Relaxed structures from a DFT study of interstitial Mo in GaAlAs2 (P-4m2)

They can include metastable forms and reference structures, such as a clean host or a free molecule. Learned potentials proposed many of the starting structures, and made any amorphous part.

A periodic cell (Al12As24Ga12Mo, charge +4, atomic moments summing to 1.6 μB), relaxed in r2SCAN:
49
Lattice="-4.0142 -8.0284 -5.6691 4.0142 -8.0284 5.6691 -8.0284 4.0142 5.6691" pbc="T T T"
Mo -3.998 -8.031 -2.883
Al -6.106 -5.918 -2.852
As -1.987 -12.071 -1.417
As -6.007 -8.025 -1.417
As -1.971 -8.018 -1.379
As -5.994 -3.992 -1.408
As -2 -3.977 -1.413
Ga -3.991 -12.03 -0.004
Ga -7.991 -3.993 0.005
Ga -3.999 -4.016 -0.001
Ga -3.931 -8.026 0.174
As 0.027 -14.002 1.413
As -3.981 -10.07 1.441
As -7.952 -5.988 1.421
As -3.982 -5.983 1.439
As 0.026 -6.027 1.449
As 0.05 -2.053 1.4
As -7.97 -2.002 1.412
As -4.008 -1.996 1.378
As 0.022 -10.048 1.462
Al -5.988 -10.026 2.834
Al -9.921 -6.098 2.825
Al -1.987 -6.039 2.85
Al -2.092 -2.096 2.833
Al -5.979 -2.015 2.824
Al -9.914 -1.923 2.831
Al -1.994 -10.019 2.856
Al -5.97 -6.033 2.853
As -5.947 -12.038 4.227
As -5.936 -8.04 4.243
As -1.979 -8.028 4.246
As 2.01 -8.027 4.233
As -5.946 -4.013 4.217
As -5.952 0.021 4.202
As -1.968 -4.039 4.251
Ga -7.965 -7.841 5.518
Ga -7.979 -0.185 5.527
Ga -3.953 -8.018 5.682
Ga 0.013 -8.024 5.651
Ga -3.966 -4.033 5.666
Ga -7.795 -4.029 5.753
Ga -4.117 -0.002 5.795
As -0.003 -6.02 7.045
As -3.975 -6.019 7.074
As -3.955 -2.038 7.083
Al -5.947 -6.01 8.483
Al -1.986 -5.996 8.471
Al -5.951 -2.012 8.485
Ga -3.968 -4.023 11.164

A periodic cell (Al12As24Ga12Mo, charge +2, atomic moments summing to 1.6 μB), relaxed in r2SCAN:
49
Lattice="-4.0142 -8.0284 -5.6691 4.0142 -8.0284 5.6691 -8.0284 4.0142 5.6691" pbc="T T T"
Al -5.997 -6.103 -2.856
Al -2.053 -10.153 -2.703
Al -1.932 -5.927 -2.715
As -5.904 -4.045 -1.519
As -2.005 -12.141 -1.37
As -6.051 -8.047 -1.408
As -2.006 -8.024 -1.429
As -1.999 -3.945 -1.382
Ga -7.872 -4.028 -0.165
Ga -4.053 -8.064 -0.007
Ga -3.997 -4.036 0.038
As 0.075 -14.102 1.414
As -4.006 -10.066 1.402
As 0.003 -10.061 1.378
As -4.026 -6.057 1.404
As -8.085 -6.015 1.409
As -0.017 -6.035 1.4
Mo -10.043 -4.024 1.382
As -8.025 -2.037 1.377
As -4.021 -2.024 1.42
As -0.009 -2.028 1.45
Al -6.006 -10.026 2.813
Al -1.995 -10.03 2.789
Al -6.031 -6.01 2.821
Al -2.018 -6.043 2.823
Al -6.019 -2.049 2.844
Al -2.04 -2.022 2.878
As -6.031 -12.063 4.212
As -2.013 -8.053 4.218
As -6.021 -8.031 4.204
As 1.904 -8.047 4.182
As -5.996 -4.035 4.239
As -1.996 -4.048 4.235
As -6.034 -0.031 4.227
Ga 3.867 -8.112 5.531
Ga -7.979 -8.054 5.642
Ga -4.022 -8.03 5.614
Ga -7.979 -4.024 5.647
Ga -0.053 -8.054 5.68
Ga -0.023 -4.054 5.686
Ga -3.989 -4.036 5.66
Ga -7.998 -0.015 5.662
Ga -4.057 -0.035 5.655
As 0.015 -6.055 7.093
As -4.001 -6.048 7.072
As -4.01 -2.031 7.086
Al -6.017 -6.035 8.447
Al -2.002 -6.074 8.491
Al -6.027 -2.019 8.458

A periodic cell (Al12As24Ga12Mo), relaxed in r2SCAN:
49
Lattice="-4.0142 -8.0284 -5.6691 4.0142 -8.0284 5.6691 -8.0284 4.0142 5.6691" pbc="T T T"
Al -2.006 -10.11 -2.771
Al -6.002 -6.052 -2.835
Al -1.985 -5.933 -2.78
As -1.989 -8.01 -1.452
As -2.011 -12.079 -1.375
As -6.034 -8.032 -1.415
As -5.973 -4.019 -1.448
As -1.992 -3.971 -1.374
Ga -7.958 -4.019 -0.088
Ga -4.008 -8.031 -0.026
Ga -3.997 -4.016 0.039
As -4.01 -10.032 1.41
As 0.01 -10.029 1.414
As -8.058 -6.061 1.435
As -4.016 -6.036 1.424
As 0.001 -6.022 1.413
Mo -10.036 -4.013 1.354
As -8.036 -1.98 1.419
As -4.019 -2.007 1.439
As 0.034 -14.013 1.453
As 0.004 -2.021 1.463
Al -6.018 -10.021 2.822
Al -2.003 -10.022 2.82
Al -6.039 -6.014 2.824
Al -2.003 -6.027 2.835
Al -6.037 -2.022 2.84
Al -2.005 -2.003 2.86
As -6.05 -12.047 4.168
As -6.03 -8.023 4.224
As -2.014 -8.031 4.244
As 1.961 -8.027 4.228
As -6.01 -4.021 4.239
As -2 -4.023 4.247
As -6.027 -0.014 4.234
Ga -4.038 -8.028 5.648
Ga 3.934 -8.03 5.607
Ga -8.001 -8.029 5.673
Ga -0.026 -8.036 5.685
Ga -8.007 -4.013 5.656
Ga -4.003 -4.023 5.671
Ga -0.01 -4.034 5.697
Ga -7.994 0.018 5.691
Ga -4.041 -0.01 5.659
As -4.009 -6.032 7.079
As 0.005 -6.044 7.107
As -4.016 -2.013 7.081
Al -6.008 -6.027 8.494
Al -2.006 -6.048 8.501
Al -6.019 -1.997 8.493

A periodic cell (Al12As24Ga12Mo, charge -2), relaxed in r2SCAN:
49
Lattice="-4.0142 -8.0284 -5.6691 4.0142 -8.0284 5.6691 -8.0284 4.0142 5.6691" pbc="T T T"
Al -5.979 -6.088 -2.823
Al -1.989 -6.011 -2.772
Al -2.021 -10.036 -2.748
As -5.944 -4.02 -1.457
As -2.014 -12.059 -1.392
As -5.967 -8.03 -1.361
As -1.993 -8.01 -1.421
As -1.983 -4.001 -1.39
Ga -7.926 -4.022 -0.115
Ga -3.915 -8.012 0.108
Ga -0.052 -8.015 0.09
Ga -3.983 -3.995 0.052
Mo -10.033 -4.02 1.242
As 0.038 -14.033 1.446
As -4.029 -10.088 1.416
As 0.015 -10.085 1.416
As -8.084 -6.055 1.426
As -0.009 -5.958 1.43
As -8.044 -1.994 1.401
As -4.054 -5.952 1.47
As -4.014 -2.012 1.454
As -0.001 -1.994 1.456
Al -6.035 -10.078 2.799
Al -2.01 -10.034 2.807
Al -6.085 -5.971 2.845
Al -2.018 -5.999 2.842
Al -6.057 -2.039 2.848
Al -1.983 -1.975 2.886
As -6.027 -12.059 4.163
As -6.03 -8.041 4.183
As -1.989 -8.031 4.215
As 1.966 -8.038 4.18
As -6.024 0.007 4.206
As -6.08 -4.011 4.299
As -2.011 -4.016 4.262
Ga -4.025 -8.049 5.62
Ga 3.913 -8.028 5.585
Ga -4.022 0.002 5.644
Ga -7.993 -8.059 5.658
Ga 0.006 -8.049 5.694
Ga -0.018 -4.051 5.703
Ga -4.033 -4.023 5.668
Ga -7.984 0.049 5.688
As -4.01 -6.041 7.048
As 0.028 -6.053 7.091
As -4.033 -2.014 7.061
Al -6.003 -6.058 8.484
Al -1.999 -6.015 8.463
Al -6.027 -1.98 8.49

A periodic cell (Al12As24Ga12Mo, charge -2, atomic moments summing to 1.5 μB), relaxed in r2SCAN:
49
Lattice="-4.0142 -8.0284 -5.6691 4.0142 -8.0284 5.6691 -8.0284 4.0142 5.6691" pbc="T T T"
Al -6.107 -6.016 -2.805
As -2.043 -12.013 -1.42
As -6.026 -8.039 -1.422
As -2.008 -7.991 -1.443
As -6.089 -4.021 -1.386
As -2.007 -4.034 -1.439
Ga -0.066 -11.917 0.042
Ga -8.012 -8.049 0.037
Ga -3.994 -8.035 0
Ga -0.016 -7.971 0.02
Ga -8.161 -4.07 -0.007
Ga -4.023 -4.019 -0.033
Ga -0.006 -3.985 -0.008
Ga -11.839 -3.956 0.083
As -4.03 -10.027 1.433
As -8.035 -6.042 1.416
As -4.019 -6.018 1.417
As 0.023 -5.969 1.438
As -3.987 -2.013 1.401
As 0.008 -1.997 1.421
As -0.121 -13.826 1.522
As 0.007 -9.947 1.47
As -7.884 -1.807 1.527
Al -10.043 -2.009 2.747
Al -10.037 -5.996 2.83
Al -6.036 -6.002 2.819
Al -2.001 -6.014 2.825
Al -1.99 -2.016 2.826
Al -6.007 -10.089 2.887
Al -2.026 -10.057 2.851
Al 2.035 -6.024 2.873
Al -5.942 -2.047 2.876
As -6.061 -12.234 3.92
As -6.118 -7.983 4.198
As -2 -8.025 4.213
As 2.121 -8.024 4.296
As -6.021 -4.037 4.276
As -2.036 -4.015 4.254
As -5.991 -0.056 4.282
Ga -4.033 -8.006 5.598
Ga 0.052 -8.047 5.616
Mo -5.88 -10.27 5.74
Ga -4.018 -4.015 5.721
Ga -0.034 -4.013 5.688
As -4.055 -6.057 7.038
As -0.029 -6.069 7.045
As -4.002 -2.008 7.113
Al -2.042 -6.209 8.405
Al -5.99 -6.006 8.539

A periodic cell (Al12As24Ga12Mo, charge +6), relaxed in r2SCAN:
49
Lattice="-4.0142 -8.0284 -5.6691 4.0142 -8.0284 5.6691 -8.0284 4.0142 5.6691" pbc="T T T"
Mo -4.025 -8.025 -2.857
Al -6.156 -5.873 -2.848
As -2.037 -8.022 -1.461
As -2.037 -12.083 -1.404
As -5.986 -8.004 -1.437
As -6.019 -3.977 -1.386
As -2.049 -3.971 -1.39
Ga -8.033 -4.002 -0.005
Ga -4.037 -4.013 0.023
Ga -4.01 -8.026 0.218
As 0.004 -14.066 1.426
As -4.004 -10.079 1.44
As -7.975 -6.004 1.391
As -7.981 -2.008 1.382
As -4.059 -1.984 1.38
As -0.023 -1.993 1.432
As -0.019 -10.064 1.486
As -4.014 -5.975 1.453
As -0.01 -6.002 1.475
Al -6.022 -10.029 2.828
Al -9.918 -6.146 2.816
Al -2.16 -2.136 2.84
Al -6.022 -2.033 2.833
Al -9.894 -1.876 2.819
Al -2.03 -10.008 2.87
Al -6.017 -6.062 2.863
Al -2.022 -6.038 2.866
As -5.971 -12.047 4.217
As 1.951 -8.032 4.232
As -6.005 -4.032 4.217
As -5.997 0.015 4.182
As -5.971 -8.062 4.253
As -2.012 -8.024 4.256
As -2.014 -4.045 4.278
Ga -8.002 -7.8 5.49
Ga -8.009 -0.227 5.495
Ga -3.986 -8.008 5.676
Ga -0.03 -8.013 5.658
Ga -4.021 -4.053 5.672
Ga -0.022 -4.003 5.672
Ga -7.763 -4.025 5.847
Ga -4.237 -0.041 5.829
As -0.032 -6.016 7.045
As -4.013 -6.028 7.078
As -3.986 -2.064 7.083
Al -5.974 -6.017 8.486
Al -2.021 -5.998 8.46
Al -5.977 -2.016 8.491
Ga -4.007 -4.024 11.101

A periodic cell (Al12As24Ga12Mo, charge -1, atomic moments summing to 0.6 μB), relaxed in r2SCAN:
49
Lattice="-4.0142 -8.0284 -5.6691 4.0142 -8.0284 5.6691 -8.0284 4.0142 5.6691" pbc="T T T"
Al -2.01 -10.081 -2.752
Al -5.992 -6.063 -2.83
Al -1.991 -5.97 -2.766
As -2.01 -12.071 -1.376
As -6.012 -8.031 -1.392
As -1.986 -8.016 -1.44
As -5.968 -4.019 -1.445
As -1.991 -3.988 -1.373
Ga -7.958 -4.019 -0.102
Ga -3.97 -8.025 0.019
Ga -0.007 -8.016 0.03
Ga -3.995 -4.006 0.051
Mo -10.033 -4.017 1.314
As -4.017 -10.051 1.413
As 0.016 -10.051 1.422
As -8.071 -6.057 1.436
As -4.031 -6.005 1.444
As 0.001 -5.992 1.431
As -8.045 -1.986 1.418
As -4.015 -2.004 1.446
As 0.037 -14.021 1.453
As 0.008 -2.012 1.463
Al -6.029 -10.048 2.798
Al -2.006 -10.031 2.816
Al -6.057 -5.997 2.834
Al -2.009 -6.01 2.84
Al -6.048 -2.023 2.842
Al -1.992 -1.992 2.87
As -6.037 -12.051 4.142
As -6.033 -8.036 4.204
As -2.003 -8.031 4.232
As 1.976 -8.033 4.205
As -6.032 0.003 4.22
As -6.036 -4.013 4.261
As -2.003 -4.017 4.258
Ga -4.037 -8.047 5.633
Ga 3.944 -8.03 5.59
Ga -7.997 -8.04 5.672
Ga -0.006 -8.044 5.68
Ga -4.016 -4.024 5.669
Ga -0.01 -4.042 5.704
Ga -7.993 0.03 5.695
Ga -4.043 0.005 5.651
As 0.017 -6.055 7.097
As -4.016 -6.044 7.059
As -4.028 -2.008 7.065
Al -6.005 -6.048 8.495
Al -2.007 -6.032 8.47
Al -6.019 -1.986 8.496

A periodic cell (Al12As24Ga12Mo, charge +1, atomic moments summing to 0.8 μB), relaxed in r2SCAN:
49
Lattice="-4.0142 -8.0284 -5.6691 4.0142 -8.0284 5.6691 -8.0284 4.0142 5.6691" pbc="T T T"
Al -6.007 -6.093 -2.861
Al -2.039 -10.154 -2.77
As -1.998 -8.029 -1.468
As -5.938 -4.045 -1.495
As -2.001 -12.117 -1.375
As -6.05 -8.053 -1.418
As -1.999 -3.978 -1.392
Ga -7.887 -4.006 -0.094
Ga -4.03 -8.073 -0.035
Ga -3.997 -4.042 0.026
Mo -10.038 -4.028 1.343
As 0.05 -14.071 1.417
As -4.009 -10.065 1.401
As 0.004 -10.045 1.388
As -4.012 -6.067 1.395
As -8.066 -6.042 1.41
As -0.003 -6.045 1.398
As -0.014 -2.053 1.449
As -8.012 -1.991 1.387
As -4.022 -2.028 1.417
Al -6.003 -10.041 2.829
Al -2 -10.035 2.798
Al -6.025 -6.019 2.805
Al -2.007 -6.044 2.817
Al -6.02 -2.041 2.835
Al -2.032 -2.025 2.859
Al -9.975 -1.92 2.88
As -6.04 -12.067 4.228
As -6.022 -8.03 4.207
As -2.016 -8.048 4.221
As 1.927 -8.049 4.205
As -6 -4.038 4.228
As -2.002 -4.046 4.233
As -6.026 -0.035 4.235
Ga 3.87 -8.098 5.597
Ga -4.026 -8.02 5.623
Ga -7.995 -4.027 5.636
Ga -0.049 -8.052 5.679
Ga -7.981 -8.042 5.66
Ga -0.017 -4.055 5.68
Ga -3.996 -4.036 5.662
Ga -8.002 -0.021 5.667
Ga -4.048 -0.04 5.67
As -0.005 -6.054 7.099
As -4.007 -6.041 7.077
As -4.006 -2.041 7.092
Al -2.014 -6.067 8.509
Al -6.018 -6.041 8.468
Al -6.022 -2.019 8.477

A periodic cell (Al12As24Ga12Mo, charge +3, atomic moments summing to 2.4 μB), relaxed in r2SCAN:
49
Lattice="-4.0142 -8.0284 -5.6691 4.0142 -8.0284 5.6691 -8.0284 4.0142 5.6691" pbc="T T T"
Al -6.015 -6.101 -2.852
Al -2 -10.22 -2.695
Al -1.967 -5.865 -2.701
As -2.006 -8.034 -1.471
As -5.888 -4.038 -1.531
As -6.053 -8.045 -1.411
As -1.986 -3.906 -1.354
As -2.011 -12.178 -1.345
Ga -7.839 -4.063 -0.17
Ga -4.065 -8.055 -0.01
Ga -4 -4.03 0.045
As 0.068 -14.089 1.423
As -4.009 -10.061 1.395
As -0.005 -10.053 1.377
As -4.013 -6.054 1.396
As -8.068 -6.038 1.406
As -0.031 -6.045 1.391
Mo -10.026 -4.03 1.387
As -8.042 -2.059 1.389
As -4.019 -2.017 1.415
As 0.022 -1.984 1.441
Al -6.011 -10.021 2.808
Al -2.004 -10.019 2.784
Al -6.008 -6.019 2.822
Al -2.022 -6.047 2.832
Al -6.004 -2.068 2.848
Al -2.041 -2.012 2.872
As -6.036 -12.066 4.232
As -2.033 -8.058 4.229
As -6.022 -8.036 4.206
As 1.87 -8.04 4.179
As -5.984 -4.049 4.238
As -1.987 -4.041 4.223
As -6.033 -0.045 4.224
Ga 3.83 -8.053 5.513
Ga -7.972 -8.038 5.643
Ga -4.037 -8.021 5.625
Ga -7.969 -4.032 5.631
Ga -4.057 -0.067 5.644
Ga -0.078 -8.046 5.688
Ga -3.975 -4.041 5.651
Ga -0.037 -4.049 5.692
Ga -7.975 -0.018 5.674
As -3.996 -6.041 7.081
As 0.008 -6.048 7.095
As -4.013 -2.048 7.088
Al -6.019 -6.022 8.439
Al -6.038 -2.028 8.443
Al -1.997 -6.088 8.497

A periodic cell (Al12As24Ga12Mo, charge +5, atomic moments summing to 0.8 μB), relaxed in r2SCAN:
49
Lattice="-4.0142 -8.0284 -5.6691 4.0142 -8.0284 5.6691 -8.0284 4.0142 5.6691" pbc="T T T"
Mo -4.003 -8.015 -2.892
Al -6.123 -5.9 -2.849
As -2 -12.076 -1.414
As -5.973 -8.015 -1.42
As -2.006 -8.036 -1.405
As -5.983 -3.985 -1.398
As -2 -3.976 -1.397
Ga -3.998 -12.025 0.001
Ga -7.994 -3.999 -0.005
Ga -3.996 -4.028 0.014
Ga -3.934 -8.03 0.203
As 0.051 -14.022 1.42
As -3.982 -10.076 1.449
As -7.948 -5.995 1.404
As -7.954 -2.008 1.394
As -4.019 -1.993 1.365
As 0.026 -2.007 1.408
As 0.016 -10.048 1.469
As -3.985 -5.984 1.453
As 0.021 -6.015 1.456
Al -5.991 -10.027 2.835
Al -9.893 -6.111 2.83
Al -2.12 -2.106 2.831
Al -5.979 -2.02 2.829
Al -9.879 -1.905 2.831
Al -1.995 -10.015 2.86
Al -5.978 -6.041 2.862
Al -1.99 -6.033 2.857
As -5.942 -12.042 4.22
As -5.936 -8.049 4.249
As -1.981 -8.025 4.246
As 1.999 -8.027 4.224
As -5.954 -4.016 4.219
As -5.943 0.022 4.194
As -1.972 -4.033 4.263
Ga -7.97 -7.814 5.501
Ga -7.963 -0.205 5.512
Ga 0.009 -8.021 5.642
Ga -3.952 -8.011 5.679
Ga -3.974 -4.039 5.672
Ga -7.771 -4.02 5.783
Ga -4.131 -0.021 5.803
As 0.002 -6.022 7.034
As -3.973 -6.023 7.076
As -3.952 -2.049 7.085
Al -5.943 -6.016 8.48
Al -1.981 -5.997 8.465
Al -5.95 -2.013 8.479
Ga -3.972 -4.019 11.126

A periodic cell (Al24As48Ga24Mo, charge +2, atomic moments summing to 1.6 μB), relaxed in r2SCAN:
97
Lattice="8.0284 0 -11.3381 4.0142 12.0426 -5.6691 8.0284 4.0142 11.3381" pbc="T T T"
As 10.033 8.035 -12.761
As 10.012 12.039 -12.747
As 14.051 12.049 -12.74
Ga 8.054 4.023 -11.366
Ga 12.021 8.017 -11.325
Ga 11.998 12.045 -11.334
As 8.069 1.979 -9.923
As 8.032 6.009 -9.922
As 12.044 6.009 -9.908
As 8.018 10.035 -9.918
As 12.055 10.034 -9.926
As 16.043 14.051 -9.924
Al 6.029 1.985 -8.489
Al 10.033 6.054 -8.514
Al 10.037 10.013 -8.539
Al 14.052 10.037 -8.498
Al 10.062 2.11 -8.363
As 10.154 12.048 -7.163
As 6.029 4.008 -7.1
As 6.021 8.011 -7.11
As 10.032 8.05 -7.084
As 14.049 8.032 -7.089
As 6.027 12.047 -7.077
As 14.063 12.047 -7.096
As 10.038 4.101 -7.035
Ga 8.208 12.059 -5.798
Ga 8.005 4.036 -5.652
Ga 8.007 8.025 -5.694
Ga 12.045 8.035 -5.674
Ga 16.057 12.037 -5.669
Ga 12.071 4.03 -5.643
Ga 12.097 12.049 -5.637
As 4.009 2.012 -4.254
As 8.04 2.016 -4.259
As 4.012 6.021 -4.258
As 4.018 10.027 -4.257
As 16.039 10.036 -4.251
As 8 10.068 -4.255
Mo 6.014 12.054 -4.276
As 8.021 6.046 -4.237
As 12.041 6.039 -4.245
As 12.028 10.033 -4.245
As 16.058 14.042 -4.249
As 12.029 14.063 -4.245
Al 6.025 2.041 -2.87
Al 14.056 6.065 -2.862
Al 18.052 10.06 -2.859
Al 10.034 2.013 -2.828
Al 6.01 6.008 -2.843
Al 10.036 6.029 -2.835
Al 14.042 10.035 -2.828
Al 10.035 10.061 -2.813
Al 10.039 14.04 -2.81
Al 14.045 14.053 -2.836
Al 18.048 14.063 -2.816
Al 5.988 9.953 -2.722
As 13.936 4.018 -1.499
As 2.011 4.038 -1.448
As 6.02 4.01 -1.42
As 10.02 4.023 -1.425
As 6.027 7.969 -1.371
As 10.026 8.037 -1.432
As 14.053 8.029 -1.408
As 14.048 12.046 -1.431
As 10.058 12.051 -1.404
Ga 15.879 3.974 -0.128
Ga 3.997 4.034 -0.032
Ga 8.024 4.026 0.002
Ga 11.994 4.015 0.028
Ga 8.056 8.027 0.028
Ga 12.035 8.038 -0.007
Ga 8.072 12.044 0.011
Ga 12.072 12.043 0.016
Ga 16.043 12.038 -0.009
As 3.994 2 1.414
As 8.043 6.019 1.433
As 12.063 6.033 1.416
As 8.025 10.042 1.425
As 12.038 10.034 1.42
As 12.045 14.062 1.418
Al 6.031 6.031 2.835
Al 10.054 6.022 2.837
Al 10.037 10.037 2.834
Al 14.048 10.016 2.815
Al 10.03 14.016 2.802
Al 14.043 14.026 2.834
As 6.014 4.021 4.24
As 10.03 4.014 4.24
As 10.025 8.031 4.238
As 10.032 12.044 4.247
Ga 12.03 8.03 5.646
Ga 12.052 12.014 5.63
Ga 8.027 4.017 5.654
Ga 12.013 4.014 5.675
Ga 8.027 8.033 5.667
As 8.035 6.017 7.083
Al 10.037 6.05 8.497

A periodic cell (Al24As48Ga24Mo), relaxed in r2SCAN:
97
Lattice="8.0284 0 -11.3381 4.0142 12.0426 -5.6691 8.0284 4.0142 11.3381" pbc="T T T"
Al 10.047 10.052 -14.172
As 10.031 8.04 -12.767
As 10.019 12.048 -12.762
As 14.046 12.047 -12.788
Ga 8.047 4.023 -11.355
Ga 12.03 12.048 -11.367
Ga 12.024 8.028 -11.327
As 8.041 2.046 -9.901
As 8.03 6.025 -9.927
As 12.035 6.019 -9.917
As 8.022 10.033 -9.925
As 12.041 10.049 -9.927
As 16.055 14.046 -9.921
Al 6.034 2.002 -8.503
Al 10.035 2.092 -8.457
Al 10.031 6.03 -8.507
Al 10.031 10.027 -8.522
Al 14.048 10.043 -8.514
As 6.019 12.048 -7.157
As 6.02 4.017 -7.101
As 6.022 8.021 -7.111
As 10.03 8.036 -7.096
As 14.042 8.037 -7.102
As 10.087 12.047 -7.116
As 14.057 12.049 -7.096
As 10.033 4.059 -7.049
Ga 8.011 4.021 -5.657
Ga 12.055 4.023 -5.655
Ga 4.035 8.031 -5.681
Ga 8.012 8.033 -5.685
Ga 12.037 8.03 -5.678
Ga 8.116 12.048 -5.742
Ga 16.063 12.046 -5.675
Ga 12.07 12.049 -5.65
As 4.008 2.021 -4.261
As 8.026 2.003 -4.256
As 4.016 6.026 -4.258
As 16.052 10.042 -4.254
Mo 6.023 12.049 -4.313
As 8.02 6.033 -4.25
As 12.044 6.032 -4.241
As 4.028 10.007 -4.229
As 8.013 10.005 -4.226
As 12.037 10.033 -4.248
As 16.062 14.049 -4.245
As 12.037 14.061 -4.243
Al 6.014 2.024 -2.853
Al 18.064 10.056 -2.852
Al 10.032 2.012 -2.841
Al 6.017 6.02 -2.838
Al 10.029 6.028 -2.838
Al 14.058 6.05 -2.845
Al 6.022 9.959 -2.785
Al 10.024 10.048 -2.836
Al 14.046 10.041 -2.838
Al 14.05 14.055 -2.838
As 13.996 4.02 -1.452
As 2.008 4.035 -1.446
As 6.012 4.015 -1.427
As 10.026 4.019 -1.426
As 6.019 7.991 -1.378
As 10.035 8.035 -1.426
As 14.055 8.041 -1.419
As 10.041 12.046 -1.427
As 14.046 12.048 -1.43
Ga 15.969 4.018 -0.074
Ga 3.995 4.021 -0.016
Ga 8.018 4.019 -0.005
Ga 12.015 4.019 0.018
Ga 8.043 8.024 0.016
Ga 12.04 8.031 -0.006
Ga 8.031 12.046 -0.028
Ga 12.045 12.04 -0.006
Ga 16.052 12.045 -0.01
As 4.001 2.047 1.441
As 8.032 6.016 1.43
As 12.048 6.031 1.426
As 8.028 10.047 1.413
As 12.039 10.036 1.416
As 12.046 14.049 1.408
Al 6.009 2.004 2.836
Al 6.016 6.025 2.831
Al 10.04 6.024 2.838
Al 10.032 10.043 2.829
Al 14.051 10.031 2.818
Al 10.04 14.034 2.818
Al 14.047 14.041 2.828
As 6.02 4.018 4.243
As 10.036 4.016 4.247
As 10.028 8.036 4.24
As 10.045 12.045 4.247
Ga 8.025 4.022 5.662
Ga 12.033 4.016 5.674
Ga 8.019 8.039 5.658
Ga 12.04 8.039 5.653
As 8.031 6.034 7.078
Al 10.035 6.042 8.495

A periodic cell (Al24As48Ga24Mo, charge +1, atomic moments summing to 0.8 μB), relaxed in r2SCAN:
97
Lattice="8.0284 0 -11.3381 4.0142 12.0426 -5.6691 8.0284 4.0142 11.3381" pbc="T T T"
As 10.029 8.04 -12.764
As 10.014 12.041 -12.756
As 14.045 12.043 -12.774
Ga 12.015 12.041 -11.354
Ga 8.053 4.036 -11.35
Ga 12.027 8.027 -11.335
As 8.038 2.021 -9.921
As 8.032 6.028 -9.917
As 12.042 6.027 -9.91
As 8.014 10.04 -9.91
As 12.051 10.039 -9.929
As 16.047 14.046 -9.931
Al 6.02 1.988 -8.504
Al 10.051 2.091 -8.45
Al 10.035 6.042 -8.506
Al 6.013 10.027 -8.484
Al 10.036 10.016 -8.531
Al 14.052 10.037 -8.506
As 6.021 4.005 -7.102
As 10.04 4.064 -7.058
As 6.019 8.012 -7.105
As 10.031 8.042 -7.086
As 14.051 8.034 -7.09
As 6.023 12.045 -7.056
As 10.13 12.048 -7.149
As 14.061 12.047 -7.099
Ga 8.013 4.019 -5.667
Ga 12.063 4.025 -5.658
Ga 8.009 8.019 -5.685
Ga 12.044 8.033 -5.675
Ga 16.058 12.038 -5.673
Ga 8.212 12.071 -5.728
Ga 12.088 12.05 -5.646
As 8.038 2.006 -4.265
As 4.013 6.014 -4.256
As 4.011 10.005 -4.253
As 8.018 10.033 -4.253
As 16.048 10.037 -4.25
Mo 6.02 12.047 -4.323
As 4.006 2.012 -4.25
As 8.024 6.026 -4.249
As 12.044 6.033 -4.247
As 12.042 10.035 -4.247
As 16.055 14.043 -4.25
As 12.041 14.063 -4.246
Al 6.026 2.034 -2.866
Al 14.057 6.06 -2.853
Al 18.058 10.056 -2.851
Al 2.015 2.022 -2.816
Al 10.035 2.011 -2.839
Al 6.018 6.013 -2.844
Al 10.034 6.029 -2.84
Al 6.003 9.956 -2.783
Al 14.049 10.038 -2.83
Al 10.036 10.061 -2.833
Al 10.043 14.044 -2.824
Al 14.05 14.054 -2.835
Al 18.055 14.065 -2.83
As 13.958 4.015 -1.485
As 2.011 4.038 -1.437
As 6.019 4.014 -1.426
As 10.023 4.02 -1.429
As 6.026 7.987 -1.387
As 10.031 8.04 -1.438
As 14.058 8.036 -1.41
As 14.048 12.048 -1.426
As 10.054 12.05 -1.414
Ga 15.873 3.996 -0.057
Ga 4.003 4.047 -0.024
Ga 8.022 4.024 -0.004
Ga 12.001 4.015 0.02
Ga 8.05 8.027 0.013
Ga 12.036 8.034 -0.011
Ga 8.046 12.045 -0.02
Ga 12.062 12.043 0.013
Ga 16.047 12.049 -0.004
As 4.018 2.042 1.419
As 8.035 6.02 1.426
As 12.045 6.03 1.417
As 8.023 10.044 1.411
As 12.038 10.032 1.419
As 12.049 14.059 1.423
Al 6.026 6.03 2.834
Al 10.041 6.022 2.836
Al 10.03 10.036 2.827
Al 14.047 10.021 2.82
Al 10.03 14.018 2.806
As 6.024 4.02 4.241
As 10.034 4.016 4.245
As 10.025 8.031 4.238
As 10.035 12.038 4.244
Ga 12.051 12.014 5.643
Ga 8.029 4.02 5.663
Ga 12.023 4.014 5.677
Ga 8.029 8.03 5.671
Ga 12.033 8.027 5.651
As 8.043 6.019 7.095
